Relaxed crystal structures

Mn2Se2S (Fddd), relaxed in r2SCAN:
{"group": "Fddd", "origin": 2, "cell": {"a": 10.029, "b": 7.429, "c": 21.797}, "sites": [["Mn", "16g", 0.125, 0.125, 0.0462], ["Mn", "16g", 0.125, 0.125, 0.3747], ["S", "16f", 0.125, 0.3547, 0.125], ["Se", "32h", 0.124, 0.3802, 0.4576]]}

Mn2Se2S (R-3m), relaxed in r2SCAN:
{"group": "R-3m", "cell": {"a": 3.591, "c": 27.513}, "sites": [["Mn", "6c", 0, 0, 0.3898], ["Se", "6c", 0, 0, 0.2265], ["S", "3a", 0, 0, 0]]}

Mn2Se2S (C2/m), relaxed in r2SCAN:
{"group": "C2/m", "cell": {"a": 18.978, "b": 3.59, "c": 10.494, "beta": 145.33}, "sites": [["Mn", "2a", 0, 0, 0], ["Mn", "2c", 0, 0, 0.5], ["Mn", "4i", 0.1647, 0.5, 0.4961], ["S", "4i", 0.1665, 0.5, 0.2656], ["Se", "4i", -0.0018, 0, 0.2439], ["Se", "4i", 0.8389, 0.5, 0.2717]]}

V2Se2S (C2/m), relaxed in r2SCAN:
{"group": "C2/m", "cell": {"a": 18.662, "b": 3.442, "c": 8.326, "beta": 135.49}, "sites": [["V", "2a", 0, 0, 0], ["V", "2d", 0, 0.5, 0.5], ["V", "4i", 0.1777, 0, 0.5106], ["S", "4i", 0.0395, 0.5, 0.269], ["Se", "4i", 0.1881, 0, 0.2248], ["Se", "4i", 0.3617, 0.5, 0.2536]]}

Mn2Se2S (P-1), relaxed in r2SCAN:
{"group": "P-1", "cell": {"a": 6.257, "b": 6.311, "c": 7.172, "alpha": 61.94, "beta": 119.79, "gamma": 119.51}, "sites": [["Mn", "1a", 0, 0, 0], ["Mn", "1h", 0.5, 0.5, 0.5], ["Mn", "2i", 0.1832, 0.8293, 0.5226], ["S", "2i", 0.396, 0.899, 0.2816], ["Se", "2i", 0.0727, 0.2418, 0.2561], ["Se", "2i", 0.7434, 0.5943, 0.2499]]}

Ni2FeSe2 (C2), relaxed in r2SCAN:
{"group": "C2", "cell": {"a": 6.153, "b": 6.102, "c": 4.164, "beta": 92.16}, "sites": [["Fe", "2b", 0, 0.25, 0.5], ["Ni", "4c", 0.3774, 0.1212, 0.7403], ["Se", "4c", 0.2421, -0.0026, 0.228]]}
